Relaxed structures from a DFT study of the reaction N-H* + BCl3 → N-BCl2* + HCl (first ligand exchange) on AlN(10-10), with one NH2 on each top Al and one H on each top N

They can include metastable forms, forms that only their symmetry keeps from distorting, and reference structures, such as a clean host or a free molecule. Many lattices were held, and may come from another functional. Learned potentials proposed many of the starting structures, and made any amorphous part.

A slab (48 Al, 1 B, 3 Cl, 36 H and 60 N atoms), relaxed in r2SCAN+rVV10 with the first 72 atoms held:
148
Lattice="10.556 0 0 -4.6852 8.7729 0 0 0 30" pbc="T T F"
H 1.182 0.505 6
H 3.919 1.971 6
H 6.657 3.428 6
H -1.161 4.895 6
H 1.577 6.352 6
H 4.315 7.818 6
H 2.739 0.37 6.476
H 5.476 1.83 6.475
H 8.215 3.294 6.476
H 0.396 4.754 6.476
H 3.135 6.218 6.476
H 5.872 7.679 6.476
N 1.778 0.233 6.77
N 4.515 1.695 6.77
N 7.253 3.156 6.771
N -0.566 4.62 6.77
N 2.173 6.081 6.771
N 4.91 7.544 6.77
H 8.093 1.277 7.665
H 0.274 2.738 7.665
H 3.012 4.201 7.665
H 5.75 5.662 7.665
H -2.068 7.125 7.665
H 0.67 8.586 7.665
Al 1.391 0.721 8.49
Al 4.128 2.183 8.49
Al 6.866 3.645 8.49
Al -0.952 5.107 8.49
Al 1.786 6.569 8.49
Al 4.524 8.031 8.49
N 8.298 0.921 8.607
N 0.48 2.384 8.607
N 3.218 3.846 8.607
N 5.956 5.308 8.607
N -1.863 6.77 8.607
N 0.875 8.232 8.607
N 3.023 0.95 9.423
N 5.761 2.412 9.423
N -2.057 3.875 9.423
N 0.681 5.337 9.423
N 3.418 6.799 9.423
N -4.4 8.261 9.423
Al 6.633 0.752 9.457
Al 9.371 2.214 9.457
Al 1.553 3.676 9.457
Al 4.29 5.138 9.457
Al 7.028 6.6 9.457
Al -0.79 8.062 9.457
Al 0.003 0.001 11.213
N 6.924 0.212 11.232
Al 2.741 1.463 11.213
N -0.894 1.674 11.232
Al 5.479 2.925 11.213
N 1.843 3.136 11.232
Al -2.339 4.387 11.213
N 4.581 4.598 11.232
Al 0.398 5.849 11.213
N -3.237 6.06 11.232
Al 3.136 7.311 11.213
N -0.499 7.522 11.232
Al 5.278 0.001 12.131
N 1.648 0.213 12.116
Al 8.016 1.463 12.131
N 4.386 1.676 12.116
Al 0.198 2.925 12.131
N 7.124 3.138 12.116
Al 2.936 4.387 12.131
N -0.694 4.6 12.116
Al 5.673 5.849 12.131
N 2.043 6.062 12.116
Al -2.145 7.311 12.131
N 4.781 7.524 12.116
Al 1.37 0.732 13.905
N 8.289 0.944 13.921
Al 4.109 2.193 13.9
N 0.473 2.404 13.919
Al 6.847 3.656 13.905
N 3.213 3.868 13.916
Al -0.972 5.123 13.9
N 5.953 5.331 13.918
Al 1.767 6.579 13.907
N -1.865 6.796 13.92
Al 4.501 8.045 13.901
N 0.872 8.25 13.925
Al 6.649 0.726 14.826
N 3.025 0.939 14.796
Al 9.379 2.198 14.821
N 5.754 2.397 14.794
Al 1.565 3.656 14.815
N -2.059 3.876 14.793
Al 4.305 5.12 14.816
N 0.671 5.332 14.803
Al -3.514 6.588 14.818
N 3.413 6.796 14.804
Al -0.772 8.037 14.828
N 6.141 8.257 14.795
Al 10.528 0.032 16.566
N 6.931 0.198 16.632
Al 2.737 1.489 16.564
N 9.633 1.674 16.611
Al 5.459 2.945 16.565
N 1.841 3.133 16.595
Al -2.354 4.43 16.563
N 4.578 4.6 16.597
Al 0.385 5.856 16.582
N -3.224 6.089 16.606
Al 3.14 7.321 16.585
N -0.498 7.514 16.638
N 1.633 0.235 17.372
N 4.414 1.626 17.437
N 7.122 3.151 17.364
N -0.689 4.575 17.422
N 2.06 6.03 17.404
N 4.806 7.499 17.431
Al 7.987 1.496 17.545
Al 0.204 2.889 17.535
Al 2.948 4.349 17.525
Al 5.703 5.809 17.539
Al -2.169 7.352 17.546
Al 0.619 8.729 17.531
H 1.454 0.628 18.312
H 6.904 3.559 18.294
H 4.235 2.065 18.357
H -0.814 4.86 18.399
H 1.928 6.267 18.391
H 4.628 7.757 18.407
N 0.429 2.282 19.243
N 3.227 3.718 19.213
N 6.037 5.185 19.208
N 7.917 1.299 19.346
N -2.033 7.319 19.357
H 2.598 2.986 19.529
N 0.751 8.38 19.459
H -0.379 1.775 19.598
H 5.875 0.499 19.744
H 5.341 4.672 19.733
H -0.263 8.415 19.687
H 6.637 5.694 19.843
H 8.179 0.514 19.927
H 7.943 2.137 19.916
H -2.751 7.801 19.887
H 0.711 2.919 19.98
H 3.305 4.374 19.982
H -1.63 6.607 19.951
Cl 0.479 5.694 20.417
Cl 3.139 7.061 20.394
B 1.287 7.39 20.553
Cl 0.936 8.117 22.198

A slab (48 Al, 1 B, 3 Cl, 36 H and 60 N atoms), relaxed in r2SCAN+rVV10 with the first 72 atoms held:
148
Lattice="10.556 0 0 -4.6852 8.7729 0 0 0 30" pbc="T T F"
H 1.182 0.505 6
H 3.919 1.971 6
H 6.657 3.428 6
H -1.161 4.895 6
H 1.577 6.352 6
H 4.315 7.818 6
H 2.739 0.37 6.476
H 5.476 1.83 6.475
H 8.215 3.294 6.476
H 0.396 4.754 6.476
H 3.135 6.218 6.476
H 5.872 7.679 6.476
N 1.778 0.233 6.77
N 4.515 1.695 6.77
N 7.253 3.156 6.771
N -0.566 4.62 6.77
N 2.173 6.081 6.771
N 4.91 7.544 6.77
H 8.093 1.277 7.665
H 0.274 2.738 7.665
H 3.012 4.201 7.665
H 5.75 5.662 7.665
H -2.068 7.125 7.665
H 0.67 8.586 7.665
Al 1.391 0.721 8.49
Al 4.128 2.183 8.49
Al 6.866 3.645 8.49
Al -0.952 5.107 8.49
Al 1.786 6.569 8.49
Al 4.524 8.031 8.49
N 8.298 0.921 8.607
N 0.48 2.384 8.607
N 3.218 3.846 8.607
N 5.956 5.308 8.607
N -1.863 6.77 8.607
N 0.875 8.232 8.607
N 3.023 0.95 9.423
N 5.761 2.412 9.423
N -2.057 3.875 9.423
N 0.681 5.337 9.423
N 3.418 6.799 9.423
N -4.4 8.261 9.423
Al 6.633 0.752 9.457
Al 9.371 2.214 9.457
Al 1.553 3.676 9.457
Al 4.29 5.138 9.457
Al 7.028 6.6 9.457
Al -0.79 8.062 9.457
Al 0.003 0.001 11.213
N 6.924 0.212 11.232
Al 2.741 1.463 11.213
N -0.894 1.674 11.232
Al 5.479 2.925 11.213
N 1.843 3.136 11.232
Al -2.339 4.387 11.213
N 4.581 4.598 11.232
Al 0.398 5.849 11.213
N -3.237 6.06 11.232
Al 3.136 7.311 11.213
N -0.499 7.522 11.232
Al 5.278 0.001 12.131
N 1.648 0.213 12.116
Al 8.016 1.463 12.131
N 4.386 1.676 12.116
Al 0.198 2.925 12.131
N 7.124 3.138 12.116
Al 2.936 4.387 12.131
N -0.694 4.6 12.116
Al 5.673 5.849 12.131
N 2.043 6.062 12.116
Al -2.145 7.311 12.131
N 4.781 7.524 12.116
Al 1.371 0.732 13.905
N 8.292 0.944 13.922
Al 4.107 2.192 13.9
N 0.475 2.404 13.92
Al 6.847 3.656 13.904
N 3.211 3.867 13.916
Al -0.971 5.123 13.903
N 5.953 5.331 13.915
Al 1.765 6.579 13.907
N -1.863 6.797 13.92
Al 4.5 8.044 13.903
N 0.871 8.25 13.923
Al 6.645 0.724 14.822
N 3.019 0.939 14.799
Al -1.171 2.196 14.816
N 5.754 2.397 14.789
Al 1.566 3.657 14.818
N -2.057 3.87 14.796
Al 4.304 5.121 14.811
N 0.671 5.331 14.808
Al -3.513 6.586 14.813
N 3.411 6.796 14.804
Al -0.769 8.039 14.835
N 6.143 8.259 14.802
Al 10.532 0.02 16.575
N 6.934 0.205 16.625
Al 2.743 1.489 16.569
N 9.649 1.675 16.62
Al 5.451 2.94 16.559
N 1.839 3.13 16.602
Al -2.355 4.427 16.566
N 4.576 4.597 16.588
Al 0.386 5.869 16.589
N -3.228 6.08 16.592
Al 3.131 7.32 16.588
N -0.488 7.525 16.635
N 1.638 0.223 17.391
N 4.404 1.641 17.425
N 7.12 3.134 17.375
N -0.692 4.582 17.433
N 2.058 6.033 17.41
N 4.806 7.491 17.427
Al 7.986 1.494 17.476
Al 0.21 2.912 17.534
Al 2.952 4.358 17.525
Al 5.702 5.8 17.524
Al -2.142 7.319 17.541
Al 0.621 8.743 17.6
H 4.213 2.09 18.342
H 6.87 3.589 18.285
H 1.553 0.475 18.377
H -0.852 4.908 18.396
H 1.903 6.26 18.4
H 4.604 7.689 18.415
N 3.249 3.741 19.215
N 6.093 5.137 19.169
N 0.248 2.541 19.337
N -2.068 7.045 19.315
N 8.227 1.357 19.381
N 0.927 8.504 19.385
H 9.121 1.865 19.603
H 2.443 3.258 19.6
H 6.884 5.543 19.658
H 4.977 0.39 19.837
H 8.281 0.408 19.779
H 0.76 1.794 19.792
H 5.407 4.813 19.834
H 7.449 1.789 19.878
H 3.484 4.431 19.922
H -1.235 6.843 19.852
H 0.325 3.349 19.95
H -2.785 7.362 19.954
Cl 3.341 7.178 20.344
Cl 0.661 5.835 20.523
B 1.406 7.668 20.468
Cl 1.165 8.406 22.13

A slab (48 Al, 1 B, 3 Cl, 36 H and 60 N atoms), relaxed in r2SCAN+rVV10 with the first 72 atoms held:
148
Lattice="10.556 0 0 -4.6852 8.7729 0 0 0 30" pbc="T T F"
H 1.182 0.505 6
H 3.919 1.971 6
H 6.657 3.428 6
H -1.161 4.895 6
H 1.577 6.352 6
H 4.315 7.818 6
H 2.739 0.37 6.476
H 5.476 1.83 6.475
H 8.215 3.294 6.476
H 0.396 4.754 6.476
H 3.135 6.218 6.476
H 5.872 7.679 6.476
N 1.778 0.233 6.77
N 4.515 1.695 6.77
N 7.253 3.156 6.771
N -0.566 4.62 6.77
N 2.173 6.081 6.771
N 4.91 7.544 6.77
H 8.093 1.277 7.665
H 0.274 2.738 7.665
H 3.012 4.201 7.665
H 5.75 5.662 7.665
H -2.068 7.125 7.665
H 0.67 8.586 7.665
Al 1.391 0.721 8.49
Al 4.128 2.183 8.49
Al 6.866 3.645 8.49
Al -0.952 5.107 8.49
Al 1.786 6.569 8.49
Al 4.524 8.031 8.49
N 8.298 0.921 8.607
N 0.48 2.384 8.607
N 3.218 3.846 8.607
N 5.956 5.308 8.607
N -1.863 6.77 8.607
N 0.875 8.232 8.607
N 3.023 0.95 9.423
N 5.761 2.412 9.423
N -2.057 3.875 9.423
N 0.681 5.337 9.423
N 3.418 6.799 9.423
N -4.4 8.261 9.423
Al 6.633 0.752 9.457
Al 9.371 2.214 9.457
Al 1.553 3.676 9.457
Al 4.29 5.138 9.457
Al 7.028 6.6 9.457
Al -0.79 8.062 9.457
Al 0.003 0.001 11.213
N 6.924 0.212 11.232
Al 2.741 1.463 11.213
N -0.894 1.674 11.232
Al 5.479 2.925 11.213
N 1.843 3.136 11.232
Al -2.339 4.387 11.213
N 4.581 4.598 11.232
Al 0.398 5.849 11.213
N -3.237 6.06 11.232
Al 3.136 7.311 11.213
N -0.499 7.522 11.232
Al 5.278 0.001 12.131
N 1.648 0.213 12.116
Al 8.016 1.463 12.131
N 4.386 1.676 12.116
Al 0.198 2.925 12.131
N 7.124 3.138 12.116
Al 2.936 4.387 12.131
N -0.694 4.6 12.116
Al 5.673 5.849 12.131
N 2.043 6.062 12.116
Al -2.145 7.311 12.131
N 4.781 7.524 12.116
Al 1.371 0.732 13.905
N 8.292 0.944 13.922
Al 4.107 2.192 13.9
N 0.476 2.404 13.92
Al 6.847 3.656 13.904
N 3.211 3.867 13.916
Al -0.971 5.123 13.903
N 5.953 5.331 13.915
Al 1.765 6.579 13.907
N -1.864 6.797 13.92
Al 4.5 8.044 13.903
N 0.871 8.25 13.923
Al 6.645 0.725 14.822
N 3.019 0.939 14.798
Al -1.17 2.196 14.815
N 5.754 2.398 14.789
Al 1.566 3.657 14.817
N -2.057 3.87 14.796
Al 4.304 5.121 14.811
N 0.672 5.331 14.808
Al -3.513 6.586 14.814
N 3.411 6.796 14.804
Al -0.769 8.039 14.835
N 6.143 8.259 14.802
Al 10.532 0.021 16.575
N 6.935 0.205 16.624
Al 2.743 1.489 16.568
N 9.649 1.676 16.62
Al 5.452 2.941 16.559
N 1.839 3.131 16.602
Al -2.355 4.427 16.566
N 4.576 4.598 16.588
Al 0.387 5.869 16.59
N -3.228 6.081 16.593
Al 3.131 7.32 16.588
N -0.488 7.525 16.636
N 1.638 0.224 17.39
N 4.405 1.641 17.426
N 7.12 3.135 17.375
N -0.692 4.583 17.433
N 2.059 6.033 17.41
N 4.806 7.491 17.428
Al 7.986 1.495 17.475
Al 0.21 2.914 17.533
Al 2.952 4.357 17.526
Al 5.702 5.8 17.525
Al -2.141 7.319 17.542
Al 0.622 8.743 17.599
H 4.215 2.09 18.342
H 6.867 3.589 18.285
H 1.555 0.475 18.376
H -0.852 4.911 18.395
H 1.903 6.26 18.4
H 4.604 7.69 18.415
N 3.249 3.74 19.216
N 6.091 5.135 19.169
N 0.248 2.541 19.335
N -2.069 7.048 19.317
N 8.227 1.363 19.38
N 0.928 8.502 19.383
H 9.122 1.873 19.597
H 2.45 3.241 19.594
H 6.885 5.532 19.66
H 4.986 0.393 19.836
H 8.281 0.416 19.785
H 0.75 1.787 19.788
H 5.399 4.82 19.834
H 7.452 1.802 19.875
H 0.334 3.348 19.95
H 3.466 4.433 19.926
H -1.235 6.87 19.861
H -2.803 7.342 19.948
Cl 3.349 7.184 20.348
Cl 0.669 5.833 20.515
B 1.408 7.664 20.465
Cl 1.162 8.4 22.128

A slab (48 Al, 1 B, 3 Cl, 36 H and 60 N atoms), relaxed in r2SCAN+rVV10 with the first 72 atoms held:
148
Lattice="10.556 0 0 -4.6852 8.7729 0 0 0 30" pbc="T T F"
H 1.182 0.505 6
H 3.919 1.971 6
H 6.657 3.428 6
H -1.161 4.895 6
H 1.577 6.352 6
H 4.315 7.818 6
H 2.739 0.37 6.476
H 5.476 1.83 6.475
H 8.215 3.294 6.476
H 0.396 4.754 6.476
H 3.135 6.218 6.476
H 5.872 7.679 6.476
N 1.778 0.233 6.77
N 4.515 1.695 6.77
N 7.253 3.156 6.771
N -0.566 4.62 6.77
N 2.173 6.081 6.771
N 4.91 7.544 6.77
H 8.093 1.277 7.665
H 0.274 2.738 7.665
H 3.012 4.201 7.665
H 5.75 5.662 7.665
H -2.068 7.125 7.665
H 0.67 8.586 7.665
Al 1.391 0.721 8.49
Al 4.128 2.183 8.49
Al 6.866 3.645 8.49
Al -0.952 5.107 8.49
Al 1.786 6.569 8.49
Al 4.524 8.031 8.49
N 8.298 0.921 8.607
N 0.48 2.384 8.607
N 3.218 3.846 8.607
N 5.956 5.308 8.607
N -1.863 6.77 8.607
N 0.875 8.232 8.607
N 3.023 0.95 9.423
N 5.761 2.412 9.423
N -2.057 3.875 9.423
N 0.681 5.337 9.423
N 3.418 6.799 9.423
N -4.4 8.261 9.423
Al 6.633 0.752 9.457
Al 9.371 2.214 9.457
Al 1.553 3.676 9.457
Al 4.29 5.138 9.457
Al 7.028 6.6 9.457
Al -0.79 8.062 9.457
Al 0.003 0.001 11.213
N 6.924 0.212 11.232
Al 2.741 1.463 11.213
N -0.894 1.674 11.232
Al 5.479 2.925 11.213
N 1.843 3.136 11.232
Al -2.339 4.387 11.213
N 4.581 4.598 11.232
Al 0.398 5.849 11.213
N -3.237 6.06 11.232
Al 3.136 7.311 11.213
N -0.499 7.522 11.232
Al 5.278 0.001 12.131
N 1.648 0.213 12.116
Al 8.016 1.463 12.131
N 4.386 1.676 12.116
Al 0.198 2.925 12.131
N 7.124 3.138 12.116
Al 2.936 4.387 12.131
N -0.694 4.6 12.116
Al 5.673 5.849 12.131
N 2.043 6.062 12.116
Al -2.145 7.311 12.131
N 4.781 7.524 12.116
Al 1.371 0.731 13.903
N 8.289 0.943 13.92
Al 4.109 2.193 13.899
N 0.477 2.405 13.917
Al 6.847 3.657 13.906
N 3.215 3.87 13.917
Al -0.971 5.123 13.903
N 5.951 5.331 13.918
Al 1.765 6.579 13.91
N -1.864 6.796 13.919
Al 4.498 8.042 13.903
N 0.873 8.251 13.925
Al 6.646 0.724 14.825
N 3.022 0.937 14.789
Al -1.173 2.201 14.805
N 5.755 2.398 14.794
Al 1.567 3.661 14.814
N -2.06 3.874 14.798
Al 4.305 5.123 14.818
N 0.671 5.333 14.806
Al -3.51 6.583 14.816
N 3.409 6.799 14.816
Al -0.77 8.036 14.832
N 6.143 8.253 14.795
Al 10.528 0.021 16.561
N 6.935 0.206 16.64
Al 2.743 1.493 16.554
N 9.645 1.671 16.595
Al 5.449 2.949 16.562
N 1.851 3.135 16.593
Al -2.344 4.428 16.577
N 4.58 4.608 16.6
Al 0.382 5.855 16.595
N -3.222 6.082 16.601
Al 3.124 7.313 16.605
N -0.488 7.52 16.634
N 1.633 0.229 17.361
N 4.4 1.644 17.413
N 7.117 3.137 17.38
N -0.684 4.556 17.429
N 2.048 6.032 17.428
N 4.805 7.496 17.44
Al 7.997 1.504 17.465
Al 0.224 2.89 17.516
Al 2.949 4.36 17.536
Al 5.711 5.806 17.535
Al -2.144 7.335 17.546
Al 0.612 8.753 17.572
H 1.541 0.493 18.342
H 4.206 2.071 18.339
H 6.891 3.586 18.294
H -0.722 4.856 18.426
H 1.839 6.233 18.416
H 4.639 7.722 18.424
N 3.258 3.739 19.224
N 6.091 5.182 19.196
N 0.28 2.392 19.289
N -2.035 7.269 19.338
N 8.303 1.374 19.357
N 0.796 8.498 19.391
H 9.298 1.787 19.502
H 2.413 3.348 19.633
H 0.912 1.723 19.712
H 6.84 5.608 19.73
H -0.139 8.759 19.723
H 8.283 0.445 19.786
H 5.443 4.72 19.817
H 7.635 1.93 19.887
H 0.281 3.218 19.905
H 3.541 4.429 19.913
H -1.393 6.685 19.875
H -2.786 7.569 19.947
Cl 0.283 5.327 20.383
Cl 3.097 7.204 20.413
B 1.421 7.943 20.498
Cl 0.862 8.241 22.15

A slab (48 Al, 1 B, 3 Cl, 36 H and 60 N atoms), relaxed in r2SCAN+rVV10 with the first 72 atoms held:
148
Lattice="10.556 0 0 -4.6852 8.7729 0 0 0 30" pbc="T T F"
H 1.182 0.505 6
H 3.919 1.971 6
H 6.657 3.428 6
H -1.161 4.895 6
H 1.577 6.352 6
H 4.315 7.818 6
H 2.739 0.37 6.476
H 5.476 1.83 6.475
H 8.215 3.294 6.476
H 0.396 4.754 6.476
H 3.135 6.218 6.476
H 5.872 7.679 6.476
N 1.778 0.233 6.77
N 4.515 1.695 6.77
N 7.253 3.156 6.771
N -0.566 4.62 6.77
N 2.173 6.081 6.771
N 4.91 7.544 6.77
H 8.093 1.277 7.665
H 0.274 2.738 7.665
H 3.012 4.201 7.665
H 5.75 5.662 7.665
H -2.068 7.125 7.665
H 0.67 8.586 7.665
Al 1.391 0.721 8.49
Al 4.128 2.183 8.49
Al 6.866 3.645 8.49
Al -0.952 5.107 8.49
Al 1.786 6.569 8.49
Al 4.524 8.031 8.49
N 8.298 0.921 8.607
N 0.48 2.384 8.607
N 3.218 3.846 8.607
N 5.956 5.308 8.607
N -1.863 6.77 8.607
N 0.875 8.232 8.607
N 3.023 0.95 9.423
N 5.761 2.412 9.423
N -2.057 3.875 9.423
N 0.681 5.337 9.423
N 3.418 6.799 9.423
N -4.4 8.261 9.423
Al 6.633 0.752 9.457
Al 9.371 2.214 9.457
Al 1.553 3.676 9.457
Al 4.29 5.138 9.457
Al 7.028 6.6 9.457
Al -0.79 8.062 9.457
Al 0.003 0.001 11.213
N 6.924 0.212 11.232
Al 2.741 1.463 11.213
N -0.894 1.674 11.232
Al 5.479 2.925 11.213
N 1.843 3.136 11.232
Al -2.339 4.387 11.213
N 4.581 4.598 11.232
Al 0.398 5.849 11.213
N -3.237 6.06 11.232
Al 3.136 7.311 11.213
N -0.499 7.522 11.232
Al 5.278 0.001 12.131
N 1.648 0.213 12.116
Al 8.016 1.463 12.131
N 4.386 1.676 12.116
Al 0.198 2.925 12.131
N 7.124 3.138 12.116
Al 2.936 4.387 12.131
N -0.694 4.6 12.116
Al 5.673 5.849 12.131
N 2.043 6.062 12.116
Al -2.145 7.311 12.131
N 4.781 7.524 12.116
Al 1.369 0.733 13.904
N 8.293 0.94 13.919
Al 4.106 2.196 13.906
N 0.477 2.407 13.917
Al 6.846 3.657 13.904
N 3.214 3.869 13.919
Al -0.973 5.117 13.904
N 5.95 5.329 13.918
Al 1.764 6.582 13.901
N -1.864 6.791 13.918
Al 4.505 8.041 13.905
N 0.87 8.256 13.918
Al 6.648 0.735 14.815
N 3.015 0.944 14.804
Al -1.169 2.191 14.818
N 5.754 2.406 14.805
Al 1.568 3.655 14.82
N -2.064 3.864 14.799
Al 4.307 5.116 14.823
N 0.676 5.333 14.8
Al -3.511 6.578 14.819
N 3.408 6.791 14.8
Al -0.778 8.045 14.813
N -4.404 8.252 14.799
Al -0.002 0.016 16.579
N 6.912 0.217 16.613
Al 2.711 1.479 16.58
N -0.889 1.668 16.598
Al 5.479 2.955 16.582
N 1.847 3.137 16.606
Al 8.199 4.396 16.578
N 4.588 4.597 16.612
Al 0.376 5.872 16.57
N -3.23 6.055 16.6
Al 3.124 7.338 16.569
N -0.494 7.538 16.61
N 1.667 0.171 17.434
N 4.382 1.677 17.418
N 7.145 3.099 17.434
N -0.681 4.571 17.398
N 2.042 6.052 17.418
N 4.788 7.498 17.397
Al 5.266 0.025 17.482
Al 0.209 2.9 17.537
Al 2.952 4.372 17.539
Al 5.692 5.833 17.545
Al -2.132 7.269 17.549
Al 8.046 1.434 17.551
H 1.454 0.554 18.371
H 4.216 1.953 18.392
H 6.938 3.488 18.37
H -0.801 4.923 18.355
H 1.937 6.302 18.403
H 4.57 7.793 18.357
N 8.35 0.776 19.233
N 0.499 2.367 19.245
N -1.717 6.653 19.23
N 3.148 4.143 19.318
N 6.009 5.33 19.258
N 0.8 8.404 19.377
H 9.324 0.707 19.514
H -2.165 5.789 19.522
H 0.335 7.495 19.533
H 1.813 8.281 19.532
H 1.371 2.667 19.668
H 5.179 4.997 19.742
H 3.722 3.478 19.82
H 6.488 5.964 19.884
H 7.863 1.196 20.018
H -0.222 2.406 19.955
H 2.487 4.526 19.982
H -1.812 7.292 20.013
Cl 5.795 2.206 20.525
B 5.022 0.505 20.608
Cl 3.175 0.771 20.556
Cl 0.837 8.405 22.14

A slab (48 Al, 1 B, 3 Cl, 36 H and 60 N atoms), relaxed in r2SCAN+rVV10 with the first 72 atoms held:
148
Lattice="10.556 0 0 -4.6852 8.7729 0 0 0 30" pbc="T T F"
H 1.182 0.505 6
H 3.919 1.971 6
H 6.657 3.428 6
H -1.161 4.895 6
H 1.577 6.352 6
H 4.315 7.818 6
H 2.739 0.37 6.476
H 5.476 1.83 6.475
H 8.215 3.294 6.476
H 0.396 4.754 6.476
H 3.135 6.218 6.476
H 5.872 7.679 6.476
N 1.778 0.233 6.77
N 4.515 1.695 6.77
N 7.253 3.156 6.771
N -0.566 4.62 6.77
N 2.173 6.081 6.771
N 4.91 7.544 6.77
H 8.093 1.277 7.665
H 0.274 2.738 7.665
H 3.012 4.201 7.665
H 5.75 5.662 7.665
H -2.068 7.125 7.665
H 0.67 8.586 7.665
Al 1.391 0.721 8.49
Al 4.128 2.183 8.49
Al 6.866 3.645 8.49
Al -0.952 5.107 8.49
Al 1.786 6.569 8.49
Al 4.524 8.031 8.49
N 8.298 0.921 8.607
N 0.48 2.384 8.607
N 3.218 3.846 8.607
N 5.956 5.308 8.607
N -1.863 6.77 8.607
N 0.875 8.232 8.607
N 3.023 0.95 9.423
N 5.761 2.412 9.423
N -2.057 3.875 9.423
N 0.681 5.337 9.423
N 3.418 6.799 9.423
N -4.4 8.261 9.423
Al 6.633 0.752 9.457
Al 9.371 2.214 9.457
Al 1.553 3.676 9.457
Al 4.29 5.138 9.457
Al 7.028 6.6 9.457
Al -0.79 8.062 9.457
Al 0.003 0.001 11.213
N 6.924 0.212 11.232
Al 2.741 1.463 11.213
N -0.894 1.674 11.232
Al 5.479 2.925 11.213
N 1.843 3.136 11.232
Al -2.339 4.387 11.213
N 4.581 4.598 11.232
Al 0.398 5.849 11.213
N -3.237 6.06 11.232
Al 3.136 7.311 11.213
N -0.499 7.522 11.232
Al 5.278 0.001 12.131
N 1.648 0.213 12.116
Al 8.016 1.463 12.131
N 4.386 1.676 12.116
Al 0.198 2.925 12.131
N 7.124 3.138 12.116
Al 2.936 4.387 12.131
N -0.694 4.6 12.116
Al 5.673 5.849 12.131
N 2.043 6.062 12.116
Al -2.145 7.311 12.131
N 4.781 7.524 12.116
Al 1.37 0.734 13.903
N 8.294 0.943 13.917
Al 4.108 2.196 13.906
N 0.478 2.409 13.916
Al 6.845 3.654 13.905
N 3.215 3.869 13.918
Al -0.975 5.118 13.905
N 5.952 5.327 13.917
Al 1.765 6.58 13.903
N -1.865 6.793 13.92
Al 4.503 8.041 13.904
N 0.872 8.255 13.918
Al 6.649 0.733 14.821
N 3.016 0.944 14.803
Al -1.169 2.193 14.816
N 5.755 2.407 14.805
Al 1.57 3.658 14.819
N -2.067 3.868 14.808
Al 4.31 5.115 14.825
N 0.669 5.332 14.803
Al 7.041 6.576 14.813
N 3.41 6.786 14.796
Al -0.772 8.048 14.814
N -4.403 8.251 14.796
Al 10.541 0.017 16.571
N 6.922 0.212 16.603
Al 2.722 1.497 16.578
N -0.883 1.677 16.593
Al 5.471 2.941 16.586
N 1.852 3.152 16.604
Al 8.191 4.396 16.585
N 4.6 4.597 16.614
Al 0.383 5.876 16.573
N -3.234 6.059 16.606
Al 3.125 7.335 16.569
N -0.493 7.534 16.614
N 1.656 0.19 17.424
N 4.381 1.669 17.415
N 7.143 3.097 17.437
N -0.693 4.584 17.418
N 2.039 6.052 17.409
N 4.791 7.494 17.403
Al 8.05 1.416 17.547
Al 0.221 2.901 17.526
Al -2.136 7.312 17.467
Al 5.292 0.013 17.551
Al 2.963 4.386 17.551
Al 5.676 5.839 17.558
H 4.538 7.902 18.326
H 1.459 0.572 18.364
H 4.223 1.953 18.392
H 6.955 3.293 18.428
H -0.817 4.798 18.408
H 1.902 6.331 18.384
N 8.506 0.785 19.19
N 0.568 2.444 19.243
N 3.209 4.152 19.31
N 6.1 5.608 19.336
N -1.99 6.864 19.33
N 0.842 8.442 19.327
H 9.453 0.964 19.507
H 1.74 8.015 19.541
H 1.492 2.681 19.593
H -2.867 6.286 19.551
H 6.109 4.668 19.73
H -1.137 6.421 19.661
H 3.981 3.699 19.785
H 5.453 6.106 19.945
H -2.022 7.733 19.89
H 7.887 0.923 19.981
H -0.087 2.521 20.01
H 2.553 4.46 20.016
B 5.14 0.414 20.507
Cl 5.923 2.375 20.492
Cl 3.295 0.854 20.607
Cl 1.05 8.491 22.085
